Relaxed point defects in MgCdO2 (Pna21)

Each is one defect in a periodic cell, named by the atoms that it adds and removes. Nearby atoms may have rearranged, and its site needn't be the most stable one. Unless it was free, the lattice is the bulk crystal's, which may come from another functional.

One Mg vacancy (Cd16Mg15O32, charge -1, atomic moments summing to 0.9 μB), loosely relaxed in r2SCAN:
63
Lattice="-5.9153 -6.9027 5.4255 5.9153 -6.9027 5.4255 -5.9153 6.9027 5.4255" pbc="T T T"
O 0.592 -2.442 2.216
O -2.356 -1.001 2.204
Mg -0.487 -0.91 2.825
O -3.322 -2.725 4.663
O -3.306 -5.928 4.842
O -0.474 -0.88 4.793
O -0.565 -4.467 4.922
O -3.575 1.011 4.912
O 2.333 -5.904 4.959
Mg -2.464 -4.301 5.424
Mg 3.364 -4.308 5.428
Cd -5.387 -2.645 5.377
Cd -2.525 -0.846 5.447
Mg -5.459 0.884 5.447
Cd -5.392 4.375 5.418
Mg 0.441 -6.059 5.455
Cd 0.528 -2.65 5.459
Mg -2.511 2.577 5.451
O 0.358 -6.181 7.411
O 3.296 -4.173 7.377
O -2.552 -4.138 7.375
O -5.551 0.738 7.395
O -2.62 2.712 7.399
O 0.61 -9.365 7.649
O -2.332 -7.932 7.624
O -5.296 -2.419 7.604
O -8.27 -1.013 7.644
O 0.603 -2.461 7.672
O -2.383 -0.976 7.663
Cd -3.417 -6.049 8.023
Mg -0.448 -0.829 8.03
Mg 2.503 -9.489 8.141
Cd 2.45 -6.057 8.114
Cd -6.453 -4.231 8.078
Mg -6.375 -0.863 8.146
Cd -6.445 2.604 8.125
Mg -3.419 -9.48 8.151
Mg -0.451 -7.798 8.166
O -5.529 -6.123 8.212
Cd -0.507 -4.302 8.16
Mg -3.414 -2.574 8.161
Cd -3.493 0.863 8.161
O -0.427 -0.79 9.99
O -3.353 -9.601 10.101
O -0.347 -7.627 10.115
O -9.254 -2.743 10.108
O -3.301 -2.714 10.111
O -6.234 -0.761 10.094
O -0.747 -11.157 10.197
O -3.469 -5.905 10.326
O -6.554 -4.393 10.369
O -0.571 -4.416 10.381
Mg -5.456 -6.055 10.522
Cd -2.435 -7.745 10.845
Cd -5.376 -2.629 10.85
Cd -8.331 -0.888 10.811
Cd -2.413 -0.819 10.828
Mg -2.483 -4.323 10.87
O -5.531 -6.186 12.603
O -2.587 -4.178 12.815
Cd -3.558 -6.056 13.541
Cd -6.4 -4.384 13.46
Mg -3.417 -9.478 13.59

One interstitial O atom (Cd16Mg16O33, charge -2), loosely relaxed in r2SCAN:
65
Lattice="-5.9153 -6.9027 5.4255 5.9153 -6.9027 5.4255 -5.9153 6.9027 5.4255" pbc="T T T"
O 0.587 -2.493 2.143
Mg -0.504 -0.914 2.611
O -3.409 -2.724 4.538
O -0.326 -0.692 4.527
O -3.512 -5.796 4.926
O -0.605 -4.502 4.896
O -3.52 0.976 4.889
O 2.31 -5.807 5.145
Cd -5.328 4.26 5.307
Mg -5.42 -6.031 5.389
Cd -5.38 -2.633 5.399
Cd -2.419 -0.862 5.375
Mg -5.436 0.86 5.398
Mg 0.423 -6.025 5.516
Mg 3.429 -4.275 5.515
Cd 0.419 -2.568 5.544
Mg -2.449 2.549 5.458
Mg -2.435 -4.102 5.59
O -1.583 -2.36 6.664
O -5.593 -6.208 7.322
O -5.594 0.77 7.349
O -2.59 2.741 7.399
O 3.516 -7.928 7.506
O 0.326 -6.177 7.465
O -2.763 -4.425 7.54
O 3.48 -4.165 7.469
O 0.536 -9.391 7.598
O -5.22 -2.419 7.617
O -2.363 -7.964 7.654
O -8.199 -0.987 7.694
O 0.802 -2.522 7.835
Mg 2.453 -9.5 8.041
Cd 2.465 -6.047 8.021
Cd -6.259 -4.303 8.142
Cd -0.606 -4.234 8.059
Mg -3.231 -2.539 8.082
Mg -0.585 -1.042 8.079
Cd -6.516 2.626 8.137
Mg -3.457 -9.5 8.165
Mg -0.48 -7.805 8.168
Cd -3.589 -6.236 8.221
Mg -6.295 -0.854 8.16
O -2.537 -0.692 8.345
Cd -3.647 1.072 8.302
O -3.391 -9.633 10.135
O -0.377 -7.658 10.119
O -3.316 -2.818 10.085
O -0.239 -0.761 10.076
O -6.248 -0.724 10.117
O -9.092 -2.697 10.199
O -0.618 -11.361 10.328
O -0.581 -4.477 10.317
O -3.547 -5.994 10.439
O -6.469 -4.48 10.372
Cd -2.414 -0.83 10.644
Mg -2.482 -4.387 10.822
Cd -5.351 -2.607 10.791
Cd -2.429 -7.821 10.903
Mg -5.454 -6.088 10.866
Cd -8.341 -0.738 10.858
O -5.595 -6.288 12.803
O -2.639 -4.223 12.766
Cd -6.431 -4.386 13.522
Cd -3.518 -6.079 13.569
Mg -3.261 -9.494 13.683

One interstitial O atom (Cd16Mg16O33, charge -1, atomic moments summing to 0.9 μB), relaxed in r2SCAN:
65
Lattice="-5.9153 -6.9027 5.4255 5.9153 -6.9027 5.4255 -5.9153 6.9027 5.4255" pbc="T T T"
O 0.6 -2.502 2.158
Mg -0.462 -0.907 2.609
O -0.31 -0.711 4.536
O -3.387 -2.775 4.559
O -3.529 -5.88 4.9
O -3.547 1.001 4.889
O -0.617 -4.43 4.973
O 2.322 -5.849 5.066
Cd -2.448 -0.848 5.179
Cd -5.332 4.233 5.342
Mg -5.428 -6.043 5.402
Cd -5.382 -2.634 5.412
Mg -5.454 0.859 5.41
Mg 0.426 -6.011 5.498
Mg -2.519 -4.262 5.505
Mg 3.43 -4.3 5.484
Mg -2.452 2.552 5.451
Cd 0.433 -2.528 5.55
O -1.702 -2.022 6.839
O -5.555 -6.192 7.341
O 0.339 -6.18 7.442
O 3.451 -4.184 7.437
O -5.6 0.773 7.366
O -2.571 2.746 7.395
O -2.697 -4.371 7.466
O 0.56 -9.381 7.593
O 3.533 -7.926 7.571
O -5.234 -2.429 7.631
O -2.355 -7.952 7.662
O -8.208 -1.014 7.662
O 0.761 -2.52 7.782
Cd 2.45 -6.04 8.032
Mg 2.464 -9.519 8.052
Cd -6.301 -4.307 8.137
Cd -0.579 -4.26 8.073
Mg -3.282 -2.572 8.116
Mg -3.442 -9.496 8.173
Mg -0.464 -7.802 8.164
Cd -3.538 -6.183 8.206
Mg -0.506 -0.979 8.153
Mg -6.315 -0.861 8.155
Cd -3.632 1.066 8.238
Cd -6.494 2.633 8.178
O -2.506 -0.727 8.374
O -3.389 -9.646 10.135
O -0.36 -7.667 10.118
O -3.327 -2.816 10.109
O -0.269 -0.781 10.133
O -6.261 -0.707 10.109
O -9.125 -2.72 10.161
O -0.605 -11.369 10.33
O -0.592 -4.481 10.312
O -3.541 -5.984 10.424
O -6.476 -4.483 10.363
Cd -2.427 -0.86 10.714
Mg -2.48 -4.386 10.846
Cd -5.38 -2.602 10.788
Cd -2.425 -7.824 10.868
Mg -5.45 -6.081 10.866
Cd -8.341 -0.804 10.865
O -5.574 -6.259 12.814
O -2.606 -4.231 12.791
Cd -3.488 -6.102 13.536
Cd -6.41 -4.357 13.528
Mg -3.288 -9.509 13.645

One interstitial Mg atom (Cd16Mg17O32, charge +2), loosely relaxed in r2SCAN:
65
Lattice="-5.9153 -6.9027 5.4255 5.9153 -6.9027 5.4255 -5.9153 6.9027 5.4255" pbc="T T T"
O -2.361 -0.977 2.348
O 0.656 -2.468 2.384
Mg -0.455 -0.898 2.852
O -3.133 -2.695 4.848
O -3.698 1.212 4.821
O -3.627 -6.044 4.916
O 2.367 -5.878 4.922
O -0.476 -0.927 4.876
O -0.624 -4.276 5.067
Cd 0.936 -2.64 5.139
Cd -2.655 -0.551 5.188
Mg 0.44 -5.983 5.436
Mg -2.595 -4.532 5.354
Mg 3.541 -4.355 5.424
Cd -5.345 -2.611 5.44
Mg -2.523 2.66 5.396
Mg -5.481 -6.12 5.523
Mg -5.497 0.914 5.521
Cd -5.439 4.31 5.552
Mg -1.404 -2.585 6.325
O -2.477 -4.073 7.32
O 3.292 -4.123 7.349
O 0.353 -6.184 7.374
O 0.39 -2.505 7.447
O -2.561 2.678 7.352
O -5.535 -6.208 7.498
O -2.307 -1.135 7.469
O -5.517 0.719 7.468
O -2.314 -7.849 7.617
O -8.305 -1.027 7.633
O 0.645 -9.374 7.71
O -5.339 -2.467 7.66
Cd 2.421 -5.988 8.01
Mg -3.293 -9.479 8.079
Cd -3.434 -6.015 8.138
Cd -6.471 -4.302 8.126
Cd -3.414 0.801 8.125
Mg -0.42 -7.786 8.171
Mg -3.486 -2.594 8.222
Mg -6.399 -0.893 8.174
Mg -0.465 -0.839 8.232
Cd -6.427 2.579 8.174
Mg 2.529 -9.493 8.266
Cd -0.464 -4.438 8.327
O -2.982 -9.616 10.003
O -0.261 -7.616 10.125
O -9.361 -2.692 10.064
O -6.272 -0.71 10.121
O -3.366 -2.725 10.157
O -0.456 -0.777 10.172
O -6.545 -4.494 10.348
O -0.483 -11.39 10.395
O -3.592 -5.922 10.372
O -0.675 -4.428 10.489
Cd -2.329 -7.685 10.847
Cd -8.333 -0.917 10.818
Mg -5.51 -6.099 10.891
Cd -5.449 -2.621 10.892
Cd -2.518 -0.868 10.948
Mg -2.58 -4.319 10.967
O -5.581 -6.189 12.844
O -2.594 -4.201 12.936
Mg -3.54 -9.47 13.526
Cd -3.513 -6.106 13.525
Cd -6.416 -4.307 13.586

One interstitial Cd atom (Cd17Mg16O32, charge +2), loosely relaxed in r2SCAN:
65
Lattice="-5.9153 -6.9027 5.4255 5.9153 -6.9027 5.4255 -5.9153 6.9027 5.4255" pbc="T T T"
O 0.635 -2.486 2.342
O -2.411 -0.956 2.339
Mg -0.448 -0.9 2.74
O -3.246 -2.71 4.729
Cd -2.71 -0.553 4.7
O -3.726 1.237 4.736
O -0.467 -0.87 4.76
O -3.622 -6.011 4.909
O 2.344 -5.859 4.968
O -0.636 -4.357 4.984
Cd 0.879 -2.711 5.152
Mg 0.411 -6.017 5.401
Mg -2.596 -4.494 5.366
Mg 3.534 -4.332 5.396
Cd -5.398 -2.615 5.441
Mg -2.534 2.636 5.394
Mg -5.464 -6.078 5.538
Mg -5.506 0.907 5.473
Cd -5.402 4.247 5.517
Cd -1.492 -2.317 6.32
O 0.278 -6.179 7.341
O 3.332 -4.075 7.319
O -2.588 2.689 7.343
O -2.592 -4.105 7.354
O -5.532 0.722 7.418
O -5.545 -6.178 7.491
O -2.343 -7.858 7.61
O 0.486 -2.46 7.553
O -8.293 -0.999 7.622
O 0.583 -9.375 7.678
O -5.353 -2.465 7.655
Cd 2.35 -5.894 7.849
O -2.356 -1.057 7.88
Mg -3.327 -9.478 8.07
Mg 2.468 -9.529 8.141
Cd -6.469 -4.298 8.147
Mg -6.398 -0.88 8.145
Cd -3.457 0.842 8.122
Cd -6.448 2.568 8.128
Mg -0.458 -7.788 8.161
Cd -3.461 -6.049 8.158
Cd -0.511 -4.395 8.266
Mg -3.536 -2.606 8.314
Mg -0.43 -0.82 8.373
O -3.044 -9.608 9.996
O -0.287 -7.624 10.106
O -9.311 -2.686 10.072
O -6.288 -0.728 10.088
O -3.421 -2.752 10.241
O -0.41 -0.783 10.3
O -0.504 -11.394 10.356
O -3.613 -5.941 10.378
O -6.564 -4.516 10.356
O -0.693 -4.441 10.437
Cd -2.356 -7.698 10.841
Cd -8.344 -0.884 10.819
Mg -5.523 -6.104 10.896
Mg -2.587 -4.354 10.946
Cd -5.519 -2.63 10.883
Cd -2.525 -0.867 10.866
O -5.599 -6.219 12.851
O -2.606 -4.224 12.895
Mg -3.48 -9.445 13.546
Cd -3.525 -6.104 13.528
Cd -6.442 -4.325 13.554

O in place of one Mg atom (Cd16Mg15O33, charge +2), loosely relaxed in r2SCAN:
64
Lattice="-5.9153 -6.9027 5.4255 5.9153 -6.9027 5.4255 -5.9153 6.9027 5.4255" pbc="T T T"
O 0.604 -2.496 2.208
Mg -0.536 -1.01 2.688
O -0.354 -0.687 4.594
O -3.291 -2.682 4.679
O -3.347 -5.961 4.898
O 2.324 -5.883 4.891
O -0.588 -4.401 4.979
O -3.549 0.986 4.979
Mg 0.431 -6.02 5.445
Mg -2.492 -4.277 5.446
Cd -5.355 -2.563 5.39
Mg -5.466 0.858 5.435
Mg -2.441 2.547 5.425
Mg 3.319 -4.307 5.458
Cd 0.491 -2.538 5.461
Cd -2.403 -0.836 5.46
Cd -5.278 4.128 5.471
O -5.605 -6.254 5.565
O -5.638 -6.327 6.978
O 0.346 -6.173 7.397
O -2.617 -4.153 7.389
O 3.289 -4.222 7.407
O -5.567 0.739 7.385
O -2.551 2.736 7.377
O 0.597 -9.37 7.621
O -2.375 -7.922 7.638
O 3.517 -7.905 7.616
O -5.291 -2.44 7.623
O -8.271 -1.014 7.638
O 0.576 -2.384 7.739
O -2.306 -0.958 7.733
Cd -6.481 -4.195 8.043
Mg -0.461 -7.793 8.139
Cd -3.337 -6.047 8.079
Cd -0.515 -4.284 8.091
Mg -6.368 -0.863 8.145
Cd -3.498 0.889 8.079
Mg -3.41 -9.501 8.18
Mg 2.484 -9.501 8.151
Cd 2.393 -6.074 8.192
Mg -3.402 -2.548 8.166
Mg -0.423 -0.774 8.168
Cd -6.462 2.564 8.179
O -3.374 -9.591 10.136
O -0.377 -7.63 10.088
O -9.203 -2.763 10.09
O -3.296 -2.715 10.112
O -6.24 -0.748 10.099
O -6.482 -4.478 10.228
O -0.715 -11.178 10.339
O -3.548 -5.894 10.265
O -0.597 -4.446 10.321
O -0.272 -0.519 10.407
Cd -2.435 -7.738 10.838
Mg -5.423 -6.019 10.823
Cd -5.397 -2.641 10.828
Cd -8.298 -0.925 10.832
Mg -2.489 -4.327 10.861
Cd -2.643 -0.824 10.874
O -5.515 -6.135 12.787
O -2.594 -4.191 12.815
Mg -3.42 -9.486 13.573
Cd -3.458 -6.063 13.567
Cd -6.414 -4.307 13.586

O in place of one Mg atom (Cd16Mg15O33, charge -2), relaxed in r2SCAN:
64
Lattice="-5.9153 -6.9027 5.4255 5.9153 -6.9027 5.4255 -5.9153 6.9027 5.4255" pbc="T T T"
O 0.548 -2.445 2.225
O -2.39 -1.006 2.205
Mg -0.522 -0.905 2.818
O -3.315 -2.756 4.647
O -0.542 -0.881 4.78
O -3.604 1.006 4.906
O 2.282 -5.888 4.968
O -0.614 -4.48 4.951
Mg 3.303 -4.277 5.427
Cd -5.381 -2.732 5.384
Cd -2.58 -0.863 5.45
Mg -2.548 2.568 5.44
Cd -5.446 4.405 5.414
Mg 0.403 -6.066 5.461
Mg -2.523 -4.328 5.494
Cd 0.436 -2.643 5.469
Mg -5.477 0.871 5.468
O -4.03 -5.68 5.691
O 0.333 -6.203 7.414
O 3.247 -4.175 7.383
O -5.575 0.744 7.417
O -2.668 2.733 7.377
O -2.472 -4.071 7.455
O 0.593 -9.383 7.643
O -5.291 -2.427 7.617
O -8.261 -1.033 7.588
O -2.435 -0.943 7.649
O -2.345 -7.941 7.664
O 0.6 -2.431 7.653
Cd -3.465 -6.01 7.971
Cd -6.483 -4.233 8.029
Mg 2.485 -9.504 8.13
Cd 2.428 -6.068 8.111
Mg -6.381 -0.876 8.136
Mg -0.5 -0.84 8.071
Mg -3.47 -9.483 8.163
Mg -0.45 -7.82 8.193
Cd -0.449 -4.291 8.196
Mg -3.412 -2.548 8.194
Cd -3.511 0.891 8.178
Cd -6.488 2.604 8.158
O -5.573 -6.113 8.311
O -0.463 -0.823 9.979
O -8.965 0.863 10.002
O -3.463 -9.593 10.103
O -0.322 -7.646 10.13
O -9.294 -2.757 10.089
O -3.324 -2.698 10.134
O -6.24 -0.777 10.087
O -0.847 -11.097 10.207
O -6.6 -4.37 10.344
O -3.499 -5.92 10.365
O -0.578 -4.444 10.401
Mg -5.515 -6.054 10.481
Cd -2.421 -7.789 10.759
Mg -2.487 -4.314 10.83
Cd -2.389 -0.776 10.818
Cd -5.378 -2.656 10.856
Cd -8.281 -1.021 10.879
O -5.635 -6.189 12.572
O -2.605 -4.181 12.781
Cd -3.595 -6.098 13.266
Cd -6.45 -4.403 13.531
Mg -3.438 -9.461 13.575

O in place of one Mg atom (Cd16Mg15O33, charge -4), relaxed in r2SCAN:
64
Lattice="-5.9153 -6.9027 5.4255 5.9153 -6.9027 5.4255 -5.9153 6.9027 5.4255" pbc="T T T"
O 0.502 -2.484 2.247
O -2.434 -1 2.273
Mg -0.551 -0.919 2.837
O -3.343 -2.876 4.642
O -0.558 -0.884 4.808
O 2.278 -5.907 4.978
O -3.568 0.997 4.967
O -0.508 -4.36 5.241
Mg -2.531 -4.583 5.364
Cd -2.61 -0.964 5.432
Cd -5.447 4.374 5.407
Mg 0.38 -6.07 5.486
Mg 3.312 -4.304 5.46
Cd -5.4 -2.674 5.459
Mg -5.474 0.896 5.451
Mg -2.541 2.599 5.485
Cd 0.544 -2.541 5.555
O -3.807 -6.009 5.771
O 0.355 -6.228 7.442
O 3.229 -4.203 7.416
O -2.604 -4.03 7.391
O -5.559 0.791 7.385
O -2.646 2.706 7.421
O -2.428 -0.93 7.628
O 0.566 -9.42 7.694
O -5.395 -2.283 7.667
O -2.358 -7.972 7.761
O 0.588 -2.415 7.754
Cd -3.581 -6.021 7.927
Cd -0.565 -4.293 8.019
Mg -3.491 -9.501 8.143
Mg 2.453 -9.519 8.14
Cd -6.481 -4.142 8.074
Mg -3.489 -2.5 8.143
Mg -0.51 -0.83 8.133
Mg -0.471 -7.835 8.165
Cd 2.407 -6.055 8.178
Cd -3.549 0.87 8.182
Mg -6.609 -0.631 8.283
Cd -6.606 2.579 8.291
O -5.709 -6.082 8.367
O -7.865 0.955 9.192
O -0.551 -0.854 10.04
O -3.432 -9.648 10.077
O -0.267 -7.633 10.097
O -9.256 -2.709 10.132
O -3.362 -2.694 10.058
O -6.215 -0.855 10.229
O -0.804 -11.129 10.302
O -3.53 -5.918 10.335
O -0.572 -4.454 10.267
O -6.609 -4.384 10.396
Mg -5.544 -6.052 10.49
Cd -2.399 -7.789 10.641
Mg -2.481 -4.3 10.714
Cd -8.421 -0.732 10.797
Cd -5.372 -2.695 10.905
Cd -2.473 -0.832 10.879
O -5.602 -6.196 12.621
O -2.624 -4.033 12.607
O -2.394 -8.066 12.831
Cd -3.537 -6.056 13.224
Mg -3.443 -9.481 13.606
Cd -6.449 -4.421 13.612

O in place of one Mg atom (Cd16Mg15O33, charge -1, atomic moments summing to 0.9 μB), loosely relaxed in r2SCAN:
64
Lattice="-5.9153 -6.9027 5.4255 5.9153 -6.9027 5.4255 -5.9153 6.9027 5.4255" pbc="T T T"
O 0.568 -2.438 2.227
O -2.378 -1 2.194
Mg -0.514 -0.905 2.82
O -3.346 -2.726 4.643
O -0.518 -0.902 4.785
O -0.631 -4.491 4.92
O -3.603 1.004 4.895
O 2.303 -5.898 4.954
Mg 3.37 -4.32 5.42
Cd -5.411 -2.664 5.39
Cd 0.489 -2.669 5.436
Cd -2.559 -0.845 5.444
Mg -2.545 2.556 5.446
Cd -5.449 4.388 5.418
Mg 0.421 -6.053 5.455
Mg -2.497 -4.244 5.462
Mg -5.477 0.877 5.452
O -4.229 -5.602 5.631
O 0.33 -6.182 7.406
O 3.273 -4.178 7.371
O -2.532 -4.14 7.416
O -5.568 0.742 7.402
O -2.648 2.728 7.386
O 0.577 -9.366 7.635
O -2.369 -7.905 7.635
O 0.592 -2.455 7.627
O -5.305 -2.423 7.623
O -8.279 -1.018 7.644
O -2.424 -0.976 7.644
Mg 2.472 -9.477 8.127
Cd 2.428 -6.065 8.097
Cd -3.445 -6.02 8.096
Cd -6.481 -4.228 8.064
Mg -6.378 -0.864 8.139
Mg -0.492 -0.856 8.068
Cd -6.455 2.61 8.125
Mg -3.453 -9.485 8.158
Mg -0.463 -7.796 8.173
Cd -0.477 -4.288 8.187
Mg -3.423 -2.568 8.181
Cd -3.497 0.87 8.163
O -5.546 -6.112 8.319
O -0.42 -0.816 9.98
O -3.39 -9.624 10.098
O -0.354 -7.628 10.113
O -9.301 -2.776 10.084
O -3.32 -2.707 10.123
O -6.272 -0.752 10.092
O -9.143 0.906 10.134
O -0.734 -11.185 10.241
O -3.497 -5.926 10.429
O -6.59 -4.37 10.364
O -0.594 -4.441 10.392
Mg -5.521 -6.062 10.505
Cd -2.423 -7.807 10.796
Cd -5.371 -2.639 10.848
Cd -2.363 -0.786 10.803
Mg -2.488 -4.303 10.86
Cd -8.269 -1.077 10.861
O -5.633 -6.194 12.588
O -2.61 -4.18 12.822
Cd -3.582 -6.098 13.19
Cd -6.438 -4.389 13.522
Mg -3.449 -9.486 13.569

O in place of one Mg atom (Cd16Mg15O33, charge -3, atomic moments summing to 0.9 μB), loosely relaxed in r2SCAN:
64
Lattice="-5.9153 -6.9027 5.4255 5.9153 -6.9027 5.4255 -5.9153 6.9027 5.4255" pbc="T T T"
O 0.505 -2.502 2.253
O -2.427 -0.993 2.253
Mg -0.537 -0.922 2.809
O -3.338 -2.819 4.654
O -0.555 -0.86 4.774
O 2.282 -5.902 4.958
O -3.598 1.009 4.975
O -0.498 -4.355 5.165
Mg -2.52 -4.463 5.424
Cd -5.402 -2.662 5.418
Cd -2.592 -0.915 5.441
Cd -5.458 4.368 5.43
Mg 0.395 -6.061 5.476
Mg 3.311 -4.304 5.452
Cd 0.541 -2.523 5.523
Mg -5.496 0.899 5.48
Mg -2.538 2.596 5.469
O -3.797 -5.975 5.733
O 0.34 -6.22 7.427
O 3.218 -4.202 7.411
O -2.571 -4.065 7.417
O -5.626 0.778 7.43
O -2.64 2.707 7.41
O -5.361 -2.351 7.639
O -2.441 -0.936 7.641
O 0.566 -9.42 7.683
O -2.358 -7.967 7.699
O 0.59 -2.405 7.72
Cd -3.484 -6.03 7.988
Cd -6.485 -4.206 8.016
Mg -3.488 -9.504 8.14
Mg 2.461 -9.512 8.139
Cd -0.513 -4.283 8.071
Mg -0.517 -0.827 8.128
Mg -0.47 -7.832 8.164
Cd 2.396 -6.063 8.18
Mg -3.469 -2.523 8.16
Mg -6.508 -0.789 8.225
Cd -3.563 0.879 8.164
O -5.607 -6.112 8.285
Cd -6.631 2.56 8.329
O -8.168 1.018 9.417
O -0.522 -0.849 10.038
O -3.413 -9.629 10.077
O -0.29 -7.62 10.098
O -9.273 -2.711 10.131
O -3.368 -2.698 10.083
O -6.223 -0.824 10.176
O -0.79 -11.147 10.323
O -0.583 -4.451 10.295
O -6.612 -4.387 10.329
O -3.519 -5.922 10.364
Mg -5.536 -6.045 10.479
Cd -2.398 -7.794 10.689
Mg -2.484 -4.295 10.751
Cd -8.395 -0.798 10.805
Cd -5.398 -2.687 10.89
Cd -2.458 -0.817 10.857
O -5.64 -6.19 12.595
O -2.608 -4.073 12.657
O -2.375 -8.03 12.893
Cd -3.576 -6.072 13.189
Mg -3.446 -9.477 13.606
Cd -6.453 -4.424 13.624

O in place of one Mg atom (Cd16Mg15O33, charge +3, atomic moments summing to 0.9 μB), loosely relaxed in r2SCAN:
64
Lattice="-5.9153 -6.9027 5.4255 5.9153 -6.9027 5.4255 -5.9153 6.9027 5.4255" pbc="T T T"
O 0.604 -2.491 2.219
Mg -0.538 -1.004 2.696
O -0.351 -0.689 4.603
O -3.309 -2.657 4.677
O -3.206 -5.937 4.853
O 2.319 -5.892 4.892
O -0.575 -4.395 4.968
O -3.563 0.986 4.977
Mg 0.433 -6.019 5.445
Cd -5.372 -2.578 5.388
Mg -5.475 0.861 5.437
Mg -2.442 2.541 5.413
Mg 3.319 -4.33 5.467
Mg -2.454 -4.197 5.466
Cd 0.491 -2.527 5.466
Cd -2.397 -0.82 5.467
Cd -5.294 4.129 5.486
O -5.603 -6.269 5.577
O -5.629 -6.324 6.979
O 0.338 -6.171 7.396
O -2.617 -4.156 7.397
O 3.284 -4.227 7.413
O -5.569 0.735 7.385
O -2.564 2.728 7.365
O 0.591 -9.374 7.623
O -2.381 -7.916 7.645
O 3.513 -7.897 7.625
O -5.296 -2.445 7.611
O -8.277 -1.02 7.641
O 0.569 -2.384 7.729
O -2.315 -0.956 7.728
Mg 2.48 -9.494 8.146
Mg -0.461 -7.796 8.134
Cd -3.34 -6.041 8.105
Cd -0.512 -4.279 8.101
Cd -6.483 -4.2 8.053
Mg -6.368 -0.87 8.136
Cd -3.502 0.882 8.089
Mg -3.41 -9.507 8.174
Cd 2.389 -6.077 8.19
Mg -3.408 -2.545 8.164
Mg -0.436 -0.778 8.164
Cd -6.451 2.569 8.165
O -3.37 -9.608 10.139
O -0.392 -7.635 10.092
O -9.223 -2.765 10.093
O -3.302 -2.71 10.108
O -6.255 -0.746 10.097
O -6.481 -4.476 10.237
O -0.727 -11.169 10.314
O -3.536 -5.901 10.287
O -0.6 -4.447 10.321
O -0.273 -0.516 10.424
Cd -2.448 -7.751 10.844
Mg -5.424 -6.018 10.824
Cd -5.39 -2.645 10.833
Mg -2.489 -4.315 10.86
Cd -8.271 -0.989 10.859
Cd -2.633 -0.825 10.883
O -5.522 -6.141 12.788
O -2.586 -4.181 12.816
Cd -3.457 -6.059 13.48
Mg -3.43 -9.491 13.573
Cd -6.422 -4.311 13.566

O in place of one Cd atom (Cd15Mg16O33, charge +2, atomic moments summing to 1.7 μB), loosely relaxed in r2SCAN:
64
Lattice="-5.9153 -6.9027 5.4255 5.9153 -6.9027 5.4255 -5.9153 6.9027 5.4255" pbc="T T T"
O 0.593 -2.475 2.241
O -2.366 -0.992 2.201
Mg -0.46 -0.884 2.73
O -0.376 -0.761 4.685
O -3.196 -2.726 4.78
O 2.405 -5.856 4.917
O -0.588 -4.592 4.935
O -3.622 1.01 4.944
O -3.504 -5.941 4.953
Cd -5.392 -2.584 5.133
Mg -5.429 -6.048 5.433
Mg 3.445 -4.28 5.449
Cd 0.49 -2.674 5.382
Cd -2.433 -0.78 5.444
Mg -2.555 2.585 5.427
Cd -5.411 4.296 5.446
Mg 0.571 -6.069 5.469
Mg -2.454 -4.376 5.522
Mg -5.519 0.95 5.488
O -5.333 -2.491 7.326
O -5.542 -6.199 7.384
O 0.372 -6.23 7.39
O 3.332 -4.175 7.405
O -5.564 0.749 7.447
O -2.574 2.741 7.368
O -2.584 -4.186 7.485
O -2.344 -7.919 7.593
O 0.593 -2.473 7.605
O -8.256 -0.984 7.746
O -2.371 -0.983 7.676
Mg -3.49 -2.543 7.942
Cd -6.393 -4.282 8.018
Mg -6.325 -0.947 7.956
Cd -3.479 -6.087 8.122
Cd 2.446 -6.037 8.146
Cd -0.481 -4.322 8.132
Mg -0.456 -0.895 8.139
Cd -3.472 0.885 8.122
Cd -6.487 2.612 8.137
Mg -3.416 -9.488 8.164
Mg 2.557 -9.46 8.243
Mg -0.513 -7.728 8.242
O 0.588 -9.364 8.272
O -3.784 -2.481 10.046
O -5.75 -1.088 10.007
O -3.327 -9.6 10.118
O -9.262 -2.726 10.092
O -0.358 -0.749 10.096
O -0.478 -7.543 10.206
O -6.624 -4.643 10.197
O -3.583 -5.876 10.338
O -0.587 -11.388 10.353
O -0.706 -4.384 10.366
O -5.127 -2.251 10.589
Cd -8.412 -0.912 10.838
Cd -2.542 -7.737 10.918
Mg -5.441 -6.087 10.866
Mg -2.601 -4.3 10.867
Cd -2.382 -0.729 10.86
O -5.537 -6.189 12.811
O -2.652 -4.132 12.795
Cd -6.452 -4.358 13.521
Mg -3.433 -9.484 13.57
Cd -3.473 -6.023 13.568

O in place of one Cd atom (Cd15Mg16O33, charge -2), loosely relaxed in r2SCAN:
64
Lattice="-5.9153 -6.9027 5.4255 5.9153 -6.9027 5.4255 -5.9153 6.9027 5.4255" pbc="T T T"
O 0.556 -2.436 2.222
O -2.371 -0.961 2.272
Mg -0.459 -0.83 2.754
O -3.203 -2.716 4.692
O -0.328 -0.771 4.695
O 2.33 -5.83 4.947
O -3.635 0.991 4.943
O -3.549 -5.905 4.957
O -0.584 -4.429 4.962
Cd -5.387 -2.612 5.163
Mg 3.448 -4.286 5.448
Cd -2.421 -0.8 5.382
Mg -2.562 2.572 5.442
Cd -5.501 4.291 5.417
Mg -5.447 -5.986 5.451
Mg 0.432 -6.047 5.453
Mg -2.481 -4.334 5.461
Cd 0.52 -2.612 5.462
Mg -5.503 0.853 5.475
O 0.357 -6.151 7.417
O -5.589 -6.119 7.406
O -2.619 -4.187 7.398
O 3.351 -4.144 7.405
O -5.34 -2.404 7.415
O -5.571 0.749 7.413
O -2.658 2.723 7.395
O -2.393 -7.899 7.643
O -2.398 -0.968 7.6
O 0.56 -2.464 7.693
O -8.309 -1.016 7.67
Mg -3.453 -9.474 8.148
O 0.584 -9.359 8.066
Cd -3.513 -6.051 8.14
Mg -3.497 -2.573 8.131
Cd -3.506 0.85 8.141
Mg 2.494 -9.48 8.165
Mg -0.485 -7.766 8.156
Cd 2.431 -5.981 8.16
Cd -0.58 -4.307 8.187
Mg -6.377 -0.89 8.15
Mg -0.512 -0.872 8.18
Cd -6.465 2.6 8.158
Cd -6.35 -4.151 8.286
O -4.022 -3.182 10.015
O -2.601 -2.553 9.951
O -6.345 -0.599 10.032
O -3.348 -9.639 10.097
O -0.444 -7.574 10.112
O -9.331 -2.731 10.135
O -0.352 -0.689 10.126
O -0.631 -11.394 10.261
O -6.685 -4.669 10.333
O -3.553 -6.002 10.37
O -0.634 -4.497 10.4
Cd -8.277 -0.912 10.822
Cd -2.448 -7.802 10.879
Mg -5.46 -6.033 10.862
Mg -2.589 -4.346 10.853
Cd -2.409 -0.644 10.944
O -5.548 -6.215 12.82
O -2.613 -4.183 12.815
Cd -6.431 -4.272 13.363
Mg -3.447 -9.488 13.615
Cd -3.489 -6.06 13.589
